Relaxed structures: I-42d AgAlS2(101) on Cmc21 HfGeTe4(010)

4 cells of AgAlS2(101) on 3 of HfGeTe4(010), with [010] along [001]; the film is strained by +1.6% and −3.3% in the plane and +1.4% along its normal. The learned potential PET-MAD placed the film on the substrate, for up to three pairs of terminations. DFT then relaxed up to 6 Å on each side of the interface, with the rest of the substrate held and the rest of the film rigid, and the same atoms of each slab alone.

The interface (32 Ag, 32 Al, 18 Ge, 18 Hf, 64 S and 72 Te atoms), relaxed in r2SCAN+rVV10:
236
Lattice="0 11.0356 0 -11.9408 0 0 0 0 57.6" pbc="T T F"
Te -11.938 10.693 6.553
Te -7.958 10.693 6.553
Te -3.978 10.693 6.553
Te -11.939 2.099 7.799
Te -7.959 2.099 7.799
Te -3.979 2.099 7.799
Te -9.957 8.017 8.141
Te -5.976 8.017 8.141
Te -1.996 8.017 8.141
Hf -9.952 0.031 8.68
Hf -5.972 0.031 8.68
Hf -1.992 0.031 8.68
Te -9.951 4.679 9.806
Te -5.971 4.679 9.806
Te -1.991 4.679 9.806
Ge -7.963 7.636 9.905
Ge -3.983 7.636 9.905
Ge -0.003 7.636 9.905
Ge -9.952 2.111 10.583
Ge -5.972 2.111 10.583
Ge -1.992 2.111 10.583
Te -7.961 10.209 10.687
Te -3.981 10.209 10.687
Te -0.001 10.209 10.687
Hf -7.961 5.528 11.807
Hf -3.98 5.528 11.807
Hf 0 5.528 11.807
Te -7.961 2.525 12.331
Te -3.98 2.525 12.331
Te 0 2.525 12.331
Te -9.951 7.589 12.639
Te -5.97 7.589 12.639
Te -1.99 7.589 12.639
Te -9.951 5.193 13.973
Te -5.97 5.193 13.973
Te -1.99 5.193 13.973
Te -9.951 10.711 14.59
Te -5.97 10.711 14.59
Te -1.99 10.711 14.59
Te -9.951 2.071 15.924
Te -5.97 2.071 15.924
Te -1.99 2.071 15.924
Te -7.961 8.043 16.232
Te -3.98 8.043 16.232
Te 0 8.043 16.232
Hf -7.961 0.01 16.756
Hf -3.98 0.01 16.756
Hf 0 0.01 16.756
Te -7.961 4.68 17.904
Te -3.98 4.68 17.904
Te 0 4.68 17.904
Ge -9.951 7.607 17.979
Ge -5.97 7.607 17.979
Ge -1.99 7.607 17.979
Ge -7.961 2.09 18.682
Ge -3.98 2.09 18.682
Ge 0 2.09 18.682
Te -9.951 10.198 18.756
Te -5.97 10.198 18.756
Te -1.99 10.198 18.756
Hf -9.951 5.528 19.905
Hf -5.97 5.528 19.905
Hf -1.99 5.528 19.905
Te -9.951 2.525 20.428
Te -5.97 2.525 20.428
Te -1.99 2.525 20.428
Te -7.961 7.589 20.736
Te -3.98 7.589 20.736
Te 0 7.589 20.736
Te -7.961 5.193 22.07
Te -3.98 5.193 22.07
Te 0 5.193 22.07
Te -7.961 10.711 22.687
Te -3.98 10.711 22.687
Te 0 10.711 22.687
Te -7.961 2.071 24.021
Te -3.98 2.071 24.021
Te 0 2.071 24.021
Te -9.951 8.043 24.329
Te -5.97 8.043 24.329
Te -1.99 8.043 24.329
Hf -1.992 0 24.848
Hf -9.947 0.015 24.852
Hf -5.973 0.009 24.851
Te -2.029 4.64 25.951
Te -9.95 4.688 25.963
Te -5.968 4.682 25.987
Ge -11.936 7.641 26.067
Ge -7.958 7.639 26.082
Ge -3.983 7.615 26.079
Ge -9.963 2.105 26.777
Ge -5.954 2.092 26.77
Ge -2.023 2.064 26.759
Te -11.932 10.209 26.849
Te -3.99 10.2 26.85
Te -7.963 10.208 26.864
Hf -0.069 5.532 27.905
Hf -7.942 5.528 27.971
Hf -3.966 5.54 27.984
Te -7.947 2.481 28.52
Te -3.979 2.497 28.537
Te -0.039 2.472 28.521
Te -1.969 7.617 28.706
Te -5.951 7.574 28.923
Te -9.933 7.563 29.089
Te -10.065 4.908 29.858
Te -5.951 5.08 30.086
Te -1.996 5.286 30.188
Ag -9.632 8.748 31.689
S -2.556 2.958 32.137
Ag -4.092 6.755 32.136
S -2.567 8.629 32.142
S -8.663 11.034 32.052
Ag -3.952 1.097 32.462
S -8.208 6.062 32.494
Ag -9.784 4.197 32.565
Ag -1.161 6.854 33.158
Ag -1.114 1.305 33.292
Ag -7.287 9.446 33.294
Ag -7.065 4.116 33.526
S -10.796 2.415 33.797
S -4.804 5.221 33.897
S -10.824 7.923 33.869
S -4.966 10.544 33.895
Al -9.079 0.891 34.02
Al -3.038 3.806 34.155
Al -3.073 9.296 34.177
Al -8.993 6.707 34.43
S -7.277 2.079 34.825
S -1.197 4.964 34.819
S -1.302 10.512 34.927
S -7.195 7.863 35.196
Al -5.401 1.031 35.505
Al -11.316 3.81 35.522
Al -11.404 9.342 35.508
Al -5.34 6.643 35.586
S -3.696 2.463 35.865
S -3.57 7.96 35.939
S -9.733 10.783 35.861
S -9.59 5.174 35.983
Ag -7.609 3.747 36.733
Ag -1.762 1.125 36.83
Ag -1.647 6.517 36.772
Ag -7.863 9.585 36.98
S -11.775 2.678 37.424
S -5.804 5.437 37.424
S -11.775 8.196 37.424
S -5.804 10.954 37.424
Ag -9.905 1.065 38.034
Ag -3.934 3.825 38.034
Ag -9.905 6.583 38.034
Ag -3.934 9.342 38.034
S -7.969 2.45 38.914
S -1.999 5.209 38.914
S -7.969 7.968 38.914
S -1.999 10.727 38.914
Al -6.24 1.071 39.312
Al -0.269 3.83 39.312
Al -6.24 6.589 39.312
Al -0.269 9.348 39.312
S -4.41 2.221 39.951
S -10.381 4.98 39.951
S -4.41 7.739 39.951
S -10.381 10.498 39.951
Al -2.58 1.072 40.59
Al -8.55 3.831 40.59
Al -2.58 6.59 40.59
Al -8.55 9.349 40.59
S -0.841 2.442 40.983
S -6.812 5.201 40.983
S -0.841 7.96 40.983
S -6.812 10.719 40.983
Ag -10.829 1.075 41.86
Ag -4.858 3.834 41.86
Ag -10.829 6.593 41.86
Ag -4.858 9.352 41.86
S -8.96 2.678 42.481
S -2.99 5.437 42.481
S -8.96 8.196 42.481
S -2.99 10.954 42.481
Ag -7.09 1.065 43.091
Ag -1.12 3.825 43.091
Ag -7.09 6.583 43.091
Ag -1.12 9.342 43.091
S -5.155 2.45 43.972
S -11.125 5.209 43.972
S -5.155 7.968 43.972
S -11.125 10.727 43.972
Al -3.425 1.071 44.37
Al -9.396 3.83 44.37
Al -3.425 6.589 44.37
Al -9.396 9.348 44.37
S -1.596 2.221 45.008
S -7.566 4.98 45.008
S -1.596 7.739 45.008
S -7.566 10.498 45.008
Al -11.706 1.072 45.647
Al -5.736 3.831 45.647
Al -11.706 6.59 45.647
Al -5.736 9.349 45.647
S -9.968 2.442 46.041
S -3.997 5.201 46.041
S -9.968 7.96 46.041
S -3.997 10.719 46.041
Ag -8.001 1.111 46.934
Ag -2.031 3.87 46.934
Ag -8.001 6.629 46.934
Ag -2.031 9.388 46.934
S -6.131 2.693 47.547
S -0.16 5.452 47.547
S -6.131 8.211 47.547
S -0.16 10.97 47.547
Ag -4.431 0.887 48.214
Ag -10.401 3.646 48.214
Ag -4.431 6.405 48.214
Ag -10.401 9.164 48.214
S -2.45 2.342 48.911
S -8.421 5.101 48.911
S -2.45 7.86 48.911
S -8.421 10.619 48.911
Al -0.629 1.052 49.483
Al -6.599 3.811 49.483
Al -0.629 6.57 49.483
Al -6.599 9.329 49.483
Al -8.853 1.435 50.026
Al -2.883 4.194 50.026
Al -8.853 6.953 50.026
Al -2.883 9.711 50.026
S -10.863 2.278 50.277
S -4.892 5.037 50.277
S -10.863 7.796 50.277
S -4.892 10.555 50.277
S -7.223 2.395 51.059
S -1.253 5.154 51.059
S -7.223 7.913 51.059
S -1.253 10.672 51.059

The strained slab of I-42d AgAlS2(101) alone (32 Ag, 32 Al and 64 S atoms), relaxed in r2SCAN+rVV10:
128
Lattice="0 11.0356 0 -11.9408 0 0 0 0 32" pbc="T T F"
S -8.489 0.303 6.53
S -2.519 3.062 6.53
S -8.489 5.821 6.53
S -2.519 8.58 6.53
Ag -3.957 1.256 6.963
Ag -9.927 4.015 6.963
Ag -3.957 6.774 6.963
Ag -9.927 9.533 6.964
Ag -1.2 1.326 7.723
Ag -7.171 4.085 7.723
Ag -1.2 6.844 7.723
Ag -7.171 9.603 7.723
S -10.865 2.333 8.329
S -4.895 5.092 8.329
S -10.865 7.851 8.329
S -4.895 10.61 8.329
Al -9.005 1.015 8.565
Al -3.035 3.774 8.565
Al -9.005 6.533 8.565
Al -3.035 9.292 8.565
S -7.218 2.201 9.332
S -1.247 4.96 9.332
S -7.218 7.719 9.332
S -1.247 10.478 9.332
Al -5.37 1.065 9.967
Al -11.341 3.824 9.967
Al -5.37 6.583 9.967
Al -11.341 9.342 9.967
S -3.646 2.455 10.325
S -9.616 5.214 10.325
S -3.646 7.973 10.325
S -9.616 10.732 10.325
Ag -1.728 1.069 11.235
Ag -7.698 3.828 11.235
Ag -1.728 6.586 11.235
Ag -7.698 9.345 11.235
S -11.781 2.667 11.846
S -5.81 5.426 11.846
S -11.781 8.184 11.846
S -5.81 10.943 11.846
Ag -9.91 1.054 12.456
Ag -3.94 3.813 12.456
Ag -9.91 6.572 12.456
Ag -3.94 9.331 12.456
S -7.975 2.439 13.337
S -2.004 5.198 13.337
S -7.975 7.957 13.337
S -2.004 10.716 13.337
Al -6.246 1.06 13.735
Al -0.275 3.819 13.735
Al -6.246 6.578 13.735
Al -0.275 9.337 13.735
S -4.416 2.21 14.373
S -10.386 4.969 14.373
S -4.416 7.728 14.373
S -10.386 10.487 14.373
Al -2.586 1.061 15.013
Al -8.556 3.82 15.013
Al -2.586 6.579 15.013
Al -8.556 9.338 15.013
S -0.847 2.431 15.406
S -6.817 5.19 15.406
S -0.847 7.949 15.406
S -6.817 10.707 15.406
Ag -10.834 1.064 16.282
Ag -4.864 3.823 16.282
Ag -10.834 6.582 16.282
Ag -4.864 9.341 16.282
S -8.966 2.667 16.904
S -2.996 5.426 16.904
S -8.966 8.184 16.904
S -2.996 10.943 16.904
Ag -7.096 1.054 17.513
Ag -1.125 3.813 17.513
Ag -7.096 6.572 17.513
Ag -1.125 9.331 17.513
S -5.16 2.439 18.394
S -11.131 5.198 18.394
S -5.16 7.957 18.394
S -11.131 10.716 18.394
Al -3.431 1.06 18.792
Al -9.402 3.819 18.792
Al -3.431 6.578 18.792
Al -9.402 9.337 18.792
S -1.601 2.21 19.43
S -7.572 4.969 19.43
S -1.601 7.728 19.43
S -7.572 10.487 19.43
Al -11.712 1.061 20.07
Al -5.742 3.82 20.07
Al -11.712 6.579 20.07
Al -5.742 9.338 20.07
S -9.973 2.431 20.463
S -4.003 5.19 20.463
S -9.973 7.949 20.463
S -4.003 10.707 20.463
Ag -8.007 1.1 21.357
Ag -2.037 3.859 21.357
Ag -8.007 6.618 21.357
Ag -2.037 9.377 21.357
S -6.137 2.682 21.969
S -0.166 5.441 21.969
S -6.137 8.2 21.969
S -0.166 10.959 21.969
Ag -4.437 0.876 22.636
Ag -10.407 3.635 22.636
Ag -4.437 6.394 22.636
Ag -10.407 9.152 22.636
S -2.456 2.331 23.334
S -8.427 5.09 23.334
S -2.456 7.849 23.334
S -8.427 10.608 23.334
Al -0.634 1.041 23.905
Al -6.605 3.8 23.905
Al -0.634 6.559 23.905
Al -6.605 9.318 23.905
Al -8.859 1.424 24.449
Al -2.888 4.183 24.449
Al -8.859 6.941 24.449
Al -2.888 9.7 24.449
S -10.869 2.267 24.7
S -4.898 5.026 24.7
S -10.869 7.785 24.7
S -4.898 10.544 24.7
S -7.229 2.384 25.481
S -1.258 5.143 25.481
S -7.229 7.902 25.481
S -1.258 10.661 25.481

The interface (32 Ag, 32 Al, 18 Ge, 18 Hf, 64 S and 72 Te atoms), relaxed in r2SCAN+rVV10:
236
Lattice="0 11.0356 0 -11.9408 0 0 0 0 60.48" pbc="T T F"
Te -11.938 10.693 7.856
Te -7.958 10.693 7.856
Te -3.978 10.693 7.856
Te -11.939 2.099 9.102
Te -7.959 2.099 9.102
Te -3.979 2.099 9.102
Te -9.957 8.017 9.444
Te -5.976 8.017 9.444
Te -1.996 8.017 9.444
Hf -9.952 0.031 9.983
Hf -5.972 0.031 9.983
Hf -1.992 0.031 9.983
Te -9.951 4.679 11.109
Te -5.971 4.679 11.109
Te -1.991 4.679 11.109
Ge -7.963 7.636 11.208
Ge -3.983 7.636 11.208
Ge -0.003 7.636 11.208
Ge -9.952 2.111 11.886
Ge -5.972 2.111 11.886
Ge -1.992 2.111 11.886
Te -7.961 10.209 11.991
Te -3.981 10.209 11.991
Te -0.001 10.209 11.991
Hf -7.961 5.528 13.111
Hf -3.98 5.528 13.111
Hf 0 5.528 13.111
Te -7.961 2.525 13.634
Te -3.98 2.525 13.634
Te 0 2.525 13.634
Te -9.951 7.589 13.942
Te -5.97 7.589 13.942
Te -1.99 7.589 13.942
Te -9.951 5.193 15.276
Te -5.97 5.193 15.276
Te -1.99 5.193 15.276
Te -9.951 10.711 15.893
Te -5.97 10.711 15.893
Te -1.99 10.711 15.893
Te -9.951 2.071 17.228
Te -5.97 2.071 17.228
Te -1.99 2.071 17.228
Te -7.961 8.043 17.536
Te -3.98 8.043 17.536
Te 0 8.043 17.536
Hf -7.961 0.01 18.059
Hf -3.98 0.01 18.059
Hf 0 0.01 18.059
Te -7.961 4.68 19.208
Te -3.98 4.68 19.208
Te 0 4.68 19.208
Ge -9.951 7.607 19.282
Ge -5.97 7.607 19.282
Ge -1.99 7.607 19.282
Ge -7.961 2.09 19.985
Ge -3.98 2.09 19.985
Ge 0 2.09 19.985
Te -9.951 10.198 20.059
Te -5.97 10.198 20.059
Te -1.99 10.198 20.059
Hf -9.951 5.528 21.208
Hf -5.97 5.528 21.208
Hf -1.99 5.528 21.208
Te -9.951 2.525 21.731
Te -5.97 2.525 21.731
Te -1.99 2.525 21.731
Te -7.961 7.589 22.04
Te -3.98 7.589 22.04
Te 0 7.589 22.04
Te -7.961 5.193 23.374
Te -3.98 5.193 23.374
Te 0 5.193 23.374
Te -7.961 10.711 23.991
Te -3.98 10.711 23.991
Te 0 10.711 23.991
Te -7.961 2.071 25.325
Te -3.98 2.071 25.325
Te 0 2.071 25.325
Te -9.951 8.043 25.633
Te -5.97 8.043 25.633
Te -1.99 8.043 25.633
Hf -9.951 0.01 26.156
Hf -5.971 0.012 26.156
Hf -1.988 0.014 26.152
Te -9.934 4.664 27.343
Te -5.97 4.673 27.28
Te -1.993 4.68 27.259
Ge -7.964 7.611 27.375
Ge -3.975 7.631 27.368
Ge 0 7.618 27.374
Ge -9.933 2.08 28.117
Ge -5.96 2.085 28.086
Ge -2.014 2.099 28.082
Te -7.973 10.2 28.149
Te -3.969 10.217 28.144
Te -11.937 10.197 28.159
Hf -7.902 5.538 29.296
Hf -0.04 5.511 29.273
Hf -3.982 5.579 29.252
Te -3.993 2.545 29.848
Te -0.03 2.477 29.832
Te -7.911 2.495 29.863
Te -5.966 7.716 29.946
Te -1.983 7.607 30.151
Te -9.943 7.479 30.283
Te -9.94 4.963 31.401
Te -2.027 5.154 31.357
Te -5.927 5.465 31.482
S -11.913 0.976 33.643
S -0.005 6.716 33.695
S -5.951 9.295 33.651
S -6.092 3.489 33.863
Al -10.227 5.491 34.202
S -8.279 0.848 34.459
S -2.351 3.569 34.488
S -8.235 6.45 34.483
S -2.324 9.188 34.493
Al -4.322 8.293 34.643
Al -10.288 0.005 34.68
Al -4.319 2.657 34.782
Al -0.55 2.419 35.219
Al -6.605 5.152 35.277
Al -0.603 8.006 35.348
Al -6.584 10.654 35.282
S -10.729 3.82 35.628
S -4.734 6.414 35.728
S -4.735 0.841 35.917
S -10.703 9.257 35.888
Ag -8.826 2.318 36.45
Ag -2.718 5.022 36.518
Ag -8.717 7.753 36.551
Ag -2.638 10.541 36.584
S -1.014 1.36 37.186
S -7.06 4.057 37.212
S -1.059 6.821 37.222
S -7.032 9.558 37.219
Ag -11.131 5.154 37.742
Ag -5.16 7.91 37.735
Ag -5.185 2.466 37.792
Ag -11.128 10.777 37.853
S -9.154 1.101 38.681
S -3.222 3.818 38.701
S -9.209 6.557 38.716
S -3.237 9.316 38.712
Al -1.484 2.451 39.1
Al -7.454 5.21 39.1
Al -1.484 7.969 39.1
Al -7.454 10.728 39.1
S -5.624 0.842 39.738
S -11.595 3.601 39.738
S -5.624 6.36 39.738
S -11.595 9.119 39.738
Al -9.764 2.452 40.377
Al -3.794 5.211 40.377
Al -9.764 7.97 40.377
Al -3.794 10.728 40.377
S -2.055 1.063 40.77
S -8.026 3.822 40.77
S -2.055 6.581 40.77
S -8.026 9.339 40.77
Ag -6.072 2.455 41.647
Ag -0.102 5.214 41.647
Ag -6.072 7.973 41.647
Ag -0.102 10.732 41.647
S -10.175 1.299 42.268
S -4.204 4.058 42.268
S -10.175 6.816 42.268
S -4.204 9.575 42.268
Ag -2.334 2.445 42.878
Ag -8.304 5.204 42.878
Ag -2.334 7.963 42.878
Ag -8.304 10.722 42.878
S -6.369 1.071 43.759
S -0.398 3.83 43.759
S -6.369 6.589 43.759
S -0.398 9.348 43.759
Al -10.61 2.451 44.157
Al -4.639 5.21 44.157
Al -10.61 7.969 44.157
Al -4.639 10.728 44.157
S -2.81 0.842 44.795
S -8.78 3.601 44.795
S -2.81 6.36 44.795
S -8.78 9.119 44.795
Al -6.95 2.452 45.434
Al -0.98 5.211 45.434
Al -6.95 7.97 45.434
Al -0.98 10.728 45.434
S -11.182 1.063 45.828
S -5.211 3.822 45.828
S -11.182 6.581 45.828
S -5.211 9.339 45.828
Ag -3.258 2.455 46.704
Ag -9.228 5.214 46.704
Ag -3.258 7.973 46.704
Ag -9.228 10.732 46.704
S -7.36 1.299 47.325
S -1.39 4.058 47.325
S -7.36 6.816 47.325
S -1.39 9.575 47.325
Ag -11.444 2.454 47.921
Ag -5.474 5.213 47.921
Ag -11.444 7.972 47.921
Ag -5.474 10.731 47.921
S -3.566 1.085 48.831
S -9.536 3.844 48.831
S -3.566 6.603 48.831
S -9.536 9.362 48.831
Al -7.808 2.461 49.201
Al -1.837 5.22 49.201
Al -7.808 7.979 49.201
Al -1.837 10.738 49.201
S -11.927 0.837 49.833
S -5.956 3.596 49.833
S -11.927 6.355 49.833
S -5.956 9.114 49.833
Al -4.172 2.401 50.602
Al -10.143 5.16 50.602
Al -4.172 7.919 50.602
Al -10.143 10.678 50.602
S -8.275 0.955 50.828
S -2.305 3.713 50.828
S -8.275 6.472 50.828
S -2.305 9.231 50.828
Ag -0.007 2.753 51.416
Ag -5.978 5.512 51.416
Ag -0.007 8.271 51.416
Ag -5.978 11.03 51.416
Ag -9.194 2.672 52.164
Ag -3.224 5.431 52.164
Ag -9.194 8.19 52.164
Ag -3.224 10.949 52.164
S -4.669 1.696 52.644
S -10.639 4.455 52.644
S -4.669 7.214 52.644
S -10.639 9.973 52.644

The strained slab of I-42d AgAlS2(101) alone (32 Ag, 32 Al and 64 S atoms), relaxed in r2SCAN+rVV10:
128
Lattice="0 11.0356 0 -11.9408 0 0 0 0 32" pbc="T T F"
S -11.912 1.014 6.516
S -5.942 3.773 6.515
S -11.912 6.531 6.515
S -5.941 9.29 6.516
S -8.267 0.89 7.292
S -2.297 3.649 7.292
S -8.268 6.408 7.292
S -2.297 9.167 7.292
Al -10.278 0.037 7.521
Al -4.308 2.796 7.521
Al -10.278 5.555 7.521
Al -4.307 8.314 7.521
Al -0.592 2.427 8.097
Al -6.562 5.186 8.097
Al -0.591 7.945 8.097
Al -6.562 10.704 8.097
S -4.74 0.961 8.659
S -10.711 3.72 8.659
S -4.74 6.479 8.659
S -10.711 9.238 8.659
Ag -8.712 2.263 9.35
Ag -2.741 5.021 9.35
Ag -8.712 7.78 9.35
Ag -2.741 10.539 9.35
S -1.062 1.32 10.031
S -7.033 4.079 10.031
S -1.063 6.838 10.031
S -7.033 9.597 10.031
Ag -5.173 2.471 10.64
Ag -11.144 5.23 10.641
Ag -5.173 7.989 10.641
Ag -11.143 10.747 10.641
S -9.176 1.065 11.537
S -3.206 3.824 11.537
S -9.176 6.583 11.537
S -3.206 9.341 11.537
Al -1.472 2.451 11.933
Al -7.443 5.21 11.933
Al -1.472 7.969 11.933
Al -7.443 10.728 11.933
S -5.613 0.842 12.571
S -11.583 3.601 12.571
S -5.613 6.36 12.571
S -11.583 9.119 12.571
Al -9.753 2.452 13.211
Al -3.783 5.211 13.211
Al -9.753 7.97 13.211
Al -3.783 10.729 13.211
S -2.044 1.063 13.604
S -8.015 3.822 13.604
S -2.044 6.581 13.604
S -8.015 9.34 13.604
Ag -6.061 2.455 14.48
Ag -0.091 5.214 14.48
Ag -6.061 7.973 14.48
Ag -0.091 10.732 14.48
S -10.163 1.299 15.102
S -4.193 4.058 15.102
S -10.163 6.817 15.102
S -4.193 9.576 15.102
Ag -2.323 2.446 15.711
Ag -8.293 5.205 15.711
Ag -2.323 7.963 15.711
Ag -8.293 10.722 15.711
S -6.357 1.071 16.592
S -0.387 3.83 16.592
S -6.357 6.589 16.592
S -0.387 9.348 16.592
Al -10.599 2.451 16.99
Al -4.628 5.21 16.99
Al -10.599 7.969 16.99
Al -4.628 10.728 16.99
S -2.799 0.842 17.628
S -8.769 3.601 17.628
S -2.799 6.36 17.628
S -8.769 9.119 17.628
Al -6.939 2.452 18.268
Al -0.968 5.211 18.268
Al -6.939 7.97 18.268
Al -0.968 10.729 18.268
S -11.171 1.063 18.661
S -5.2 3.822 18.661
S -11.171 6.581 18.661
S -5.2 9.34 18.661
Ag -3.247 2.455 19.538
Ag -9.217 5.214 19.538
Ag -3.247 7.973 19.538
Ag -9.217 10.732 19.538
S -7.349 1.299 20.159
S -1.378 4.058 20.159
S -7.349 6.817 20.159
S -1.378 9.576 20.159
Ag -11.433 2.454 20.754
Ag -5.463 5.213 20.754
Ag -11.433 7.972 20.754
Ag -5.463 10.731 20.754
S -3.554 1.085 21.664
S -9.525 3.844 21.664
S -3.554 6.603 21.664
S -9.525 9.362 21.664
Al -7.796 2.461 22.034
Al -1.826 5.22 22.034
Al -7.796 7.979 22.034
Al -1.826 10.738 22.034
S -11.915 0.837 22.666
S -5.945 3.596 22.666
S -11.915 6.355 22.666
S -5.945 9.114 22.666
Al -4.161 2.401 23.435
Al -10.132 5.16 23.435
Al -4.161 7.919 23.435
Al -10.132 10.678 23.435
S -8.264 0.955 23.662
S -2.294 3.714 23.662
S -8.264 6.473 23.662
S -2.294 9.232 23.662
Ag -11.937 2.753 24.249
Ag -5.966 5.512 24.249
Ag -11.937 8.271 24.249
Ag -5.966 11.03 24.249
Ag -9.183 2.672 24.998
Ag -3.213 5.431 24.998
Ag -9.183 8.19 24.998
Ag -3.213 10.949 24.998
S -4.658 1.697 25.477
S -10.628 4.456 25.477
S -4.658 7.215 25.477
S -10.628 9.973 25.477
